Relaxed structures: F-43m LuNiSb(100) on Fd-3m Ge(100)

4 cells of LuNiSb(100) on 5 of Ge(100), with [01-1] along [01-3]; the film is strained by +2.1% and +2.1% in the plane and −0.9% along its normal. The learned potential PET-MAD placed the film on the substrate, for up to three pairs of terminations. DFT then relaxed up to 6 Å on each side of the interface, with the rest of the substrate held and the rest of the film rigid, and the same atoms of each slab alone.

The interface (80 Ge, 10 H, 32 Lu, 32 Ni and 32 Sb atoms), relaxed in r2SCAN+rVV10:
186
Lattice="4.0008 8.0016 0 -8.0016 4.0008 0 0 0 60.48" pbc="T T F"
H -2.807 2.016 6.573
H -1.188 2.007 6.578
H -6.807 6.016 6.573
H -5.189 6.008 6.578
H -2.807 6.016 6.573
H -1.188 6.008 6.578
H 1.194 6.016 6.573
H 2.812 6.008 6.578
H -2.807 10.017 6.573
H -1.188 10.009 6.578
Ge -3.996 2.009 7.518
Ge 0.005 2.009 7.518
Ge -3.996 6.01 7.518
Ge 0.005 6.01 7.518
Ge -3.996 10.011 7.518
Ge 0.003 0.008 8.895
Ge -3.997 4.009 8.895
Ge 0.003 4.009 8.895
Ge -3.997 8.01 8.895
Ge 0.003 8.01 8.895
Ge -5.998 4.005 10.304
Ge -1.997 4.005 10.304
Ge 2.004 4.005 10.304
Ge -1.997 8.006 10.304
Ge 2.004 8.006 10.304
Ge -1.999 2.005 11.725
Ge -6 6.005 11.725
Ge -1.999 6.005 11.725
Ge 2.001 6.005 11.725
Ge -2 10.006 11.725
Ge -4.001 2 13.142
Ge 0 2 13.142
Ge -4.001 6.001 13.142
Ge 0 6.001 13.142
Ge -4.001 10.002 13.142
Ge 0 0 14.556
Ge -4.001 4.001 14.556
Ge 0 4.001 14.556
Ge -4.001 8.002 14.556
Ge 0 8.002 14.556
Ge -6.001 4.001 15.971
Ge -2 4.001 15.971
Ge 2 4.001 15.971
Ge -2 8.002 15.971
Ge 2 8.002 15.971
Ge -2 2 17.385
Ge -6.001 6.001 17.385
Ge -2 6.001 17.385
Ge 2 6.001 17.385
Ge -2 10.002 17.385
Ge -4.001 2 18.8
Ge 0 2 18.8
Ge -4.001 6.001 18.8
Ge 0 6.001 18.8
Ge -4.001 10.002 18.8
Ge 0 0 20.214
Ge -4.001 4.001 20.214
Ge 0 4.001 20.214
Ge -4.001 8.002 20.214
Ge 0 8.002 20.214
Ge -6.001 4.001 21.629
Ge -2 4.001 21.629
Ge 2 4.001 21.629
Ge -2 8.002 21.629
Ge 2 8.002 21.629
Ge -2 2 23.043
Ge -6.001 6.001 23.043
Ge -2 6.001 23.043
Ge 2 6.001 23.043
Ge -2 10.002 23.043
Ge 0 5.931 24.446
Ge -4.001 6.084 24.45
Ge -4.001 2.02 24.461
Ge -0.017 1.951 24.459
Ge -3.984 10.023 24.472
Ge -4.001 4.079 25.829
Ge -0.013 7.96 25.804
Ge -0.025 3.922 25.884
Ge 3.994 7.992 25.944
Ge -3.995 8.065 25.93
Ge -2.028 4.019 27.288
Ge 1.968 3.977 27.321
Ge -5.953 4.091 27.328
Ge 1.926 7.914 27.313
Ge -1.956 8.006 27.306
Ge -2.587 1.981 28.495
Ge -1.398 10.044 28.522
Ge 1.15 5.944 28.673
Ge -1.73 6.004 28.787
Ge -5.247 6.058 28.756
Ni 2.011 4.046 29.803
Ni -3.966 2.014 30.262
Lu -0.147 5.133 31.209
Lu -3.749 6.887 31.161
Lu -1.786 0.898 31.254
Sb 1.061 2.125 31.283
Lu -6.148 3.123 31.253
Sb -4.977 9.901 31.281
Sb -3.005 3.927 31.433
Sb -0.901 8.1 31.446
Ni -4.957 5.049 32.849
Ni -0.957 3.03 32.857
Ni 1.053 6.983 32.865
Ni -2.956 8.985 32.857
Sb -3.952 7.015 34.343
Sb -1.941 1.001 34.353
Sb -5.964 3.017 34.351
Lu -2.954 4.018 34.415
Sb 0.046 5.005 34.356
Lu -6.948 6.024 34.375
Lu -0.954 8.003 34.422
Lu -4.956 9.995 34.375
Ni -3.953 2.009 35.906
Ni -7.954 4.01 35.906
Ni -1.953 6.01 35.906
Ni -5.954 8.011 35.906
Lu -1.952 1.008 37.443
Lu -5.953 3.008 37.443
Sb -2.951 4.009 37.443
Lu 0.049 5.009 37.443
Sb -6.952 6.01 37.443
Lu -3.952 7.009 37.443
Sb -0.951 8.01 37.443
Sb -4.951 10.011 37.443
Ni -0.953 3.01 38.978
Ni -4.953 5.01 38.978
Ni 1.048 7.01 38.978
Ni -2.953 9.011 38.978
Sb -1.951 1.009 40.514
Sb -5.952 3.009 40.514
Lu -2.952 4.008 40.514
Sb 0.05 5.01 40.514
Lu -6.953 6.009 40.514
Sb -3.951 7.01 40.514
Lu -0.952 8.009 40.514
Lu -4.952 10.01 40.514
Ni -3.953 2.009 42.049
Ni -7.954 4.01 42.049
Ni -1.953 6.01 42.049
Ni -5.954 8.011 42.049
Lu -1.952 1.008 43.585
Lu -5.953 3.008 43.585
Sb -2.951 4.009 43.585
Lu 0.049 5.009 43.585
Sb -6.952 6.01 43.585
Lu -3.952 7.009 43.585
Sb -0.951 8.01 43.585
Sb -4.951 10.011 43.585
Ni -0.953 3.01 45.12
Ni -4.953 5.01 45.12
Ni 1.048 7.01 45.12
Ni -2.953 9.011 45.12
Sb -1.951 1.009 46.656
Sb -5.952 3.009 46.656
Lu -2.952 4.008 46.657
Sb 0.05 5.01 46.656
Lu -6.953 6.009 46.657
Sb -3.951 7.01 46.656
Lu -0.952 8.009 46.657
Lu -4.952 10.01 46.657
Ni -3.953 2.009 48.192
Ni -7.954 4.01 48.192
Ni -1.953 6.01 48.192
Ni -5.954 8.011 48.192
Lu -1.944 1.006 49.727
Lu -5.952 3.012 49.727
Sb -2.948 4.005 49.713
Lu 0.049 5.013 49.727
Sb -6.946 6.014 49.712
Lu -3.945 7.008 49.727
Sb -0.945 8.015 49.712
Sb -4.949 10.006 49.713
Ni -0.947 3.012 51.234
Ni -4.947 5.013 51.235
Ni 1.054 7.013 51.235
Ni -2.948 9.013 51.234
Sb -1.956 1.018 52.843
Sb -5.93 3.005 52.843
Lu -2.977 3.945 52.755
Sb 0.071 5.005 52.843
Lu -6.911 6.08 52.752
Sb -3.957 7.019 52.843
Lu -0.91 8.08 52.752
Lu -4.977 9.946 52.755
Ni -7.947 4.01 53.888
Ni -1.946 6.01 53.888

The strained slab of F-43m LuNiSb(100) alone (32 Lu, 32 Ni and 32 Sb atoms), relaxed in r2SCAN+rVV10:
96
Lattice="4.0008 8.0016 0 -8.0016 4.0008 0 0 0 38.4" pbc="T T F"
Ni -3.952 2.018 7.426
Ni -5.953 8.019 7.426
Sb -2.94 4.044 8.393
Sb -6.966 5.995 8.393
Sb -0.965 7.995 8.393
Sb -4.941 10.045 8.393
Lu -1.889 0.987 8.509
Lu -6.018 3.052 8.509
Lu -0.017 5.052 8.509
Lu -3.889 6.988 8.509
Ni -0.952 3.019 10.03
Ni -4.953 5.019 10.03
Ni 1.048 7.02 10.03
Ni -2.952 9.021 10.03
Sb -1.946 1.016 11.535
Sb -5.959 3.022 11.535
Lu -2.957 4.011 11.511
Sb 0.043 5.023 11.535
Lu -6.948 6.03 11.512
Sb -3.947 7.018 11.535
Lu -0.947 8.03 11.512
Lu -4.957 10.012 11.511
Ni -3.952 2.02 13.056
Ni -7.953 4.02 13.056
Ni -1.952 6.021 13.056
Ni -5.952 8.021 13.056
Lu -1.951 1.019 14.592
Lu -5.952 3.019 14.592
Sb -2.95 4.02 14.592
Lu 0.05 5.019 14.592
Sb -6.951 6.021 14.592
Lu -3.951 7.02 14.592
Sb -0.95 8.021 14.592
Sb -4.95 10.021 14.592
Ni -0.952 3.02 16.127
Ni -4.952 5.021 16.127
Ni 1.049 7.021 16.127
Ni -2.952 9.021 16.127
Sb -1.95 1.02 17.663
Sb -5.95 3.02 17.663
Lu -2.951 4.019 17.663
Sb 0.051 5.02 17.663
Lu -6.952 6.02 17.663
Sb -3.95 7.021 17.663
Lu -0.951 8.02 17.663
Lu -4.951 10.02 17.663
Ni -3.952 2.02 19.198
Ni -7.953 4.02 19.198
Ni -1.952 6.021 19.198
Ni -5.952 8.021 19.198
Lu -1.951 1.019 20.735
Lu -5.952 3.019 20.735
Sb -2.95 4.02 20.735
Lu 0.05 5.019 20.735
Sb -6.951 6.021 20.735
Lu -3.951 7.02 20.735
Sb -0.95 8.021 20.735
Sb -4.95 10.021 20.735
Ni -0.952 3.02 22.27
Ni -4.952 5.021 22.27
Ni 1.049 7.021 22.27
Ni -2.952 9.021 22.27
Sb -1.95 1.02 23.806
Sb -5.95 3.02 23.806
Lu -2.951 4.019 23.806
Sb 0.051 5.02 23.806
Lu -6.952 6.02 23.806
Sb -3.95 7.021 23.806
Lu -0.951 8.02 23.806
Lu -4.951 10.02 23.806
Ni -3.952 2.02 25.341
Ni -7.953 4.02 25.341
Ni -1.952 6.021 25.341
Ni -5.952 8.021 25.341
Lu -1.943 1.017 26.877
Lu -5.951 3.023 26.876
Sb -2.947 4.015 26.863
Lu 0.05 5.023 26.876
Sb -6.945 6.025 26.862
Lu -3.944 7.018 26.877
Sb -0.944 8.025 26.862
Sb -4.947 10.017 26.863
Ni -0.946 3.023 28.384
Ni -4.946 5.024 28.385
Ni 1.055 7.024 28.385
Ni -2.946 9.024 28.384
Lu -2.976 3.955 29.904
Lu -6.91 6.09 29.901
Lu -0.909 8.091 29.901
Lu -4.976 9.956 29.904
Sb -1.955 1.028 29.992
Sb -5.929 3.015 29.993
Sb 0.073 5.016 29.993
Sb -3.956 7.029 29.992
Ni -7.946 4.021 31.037
Ni -1.945 6.021 31.037
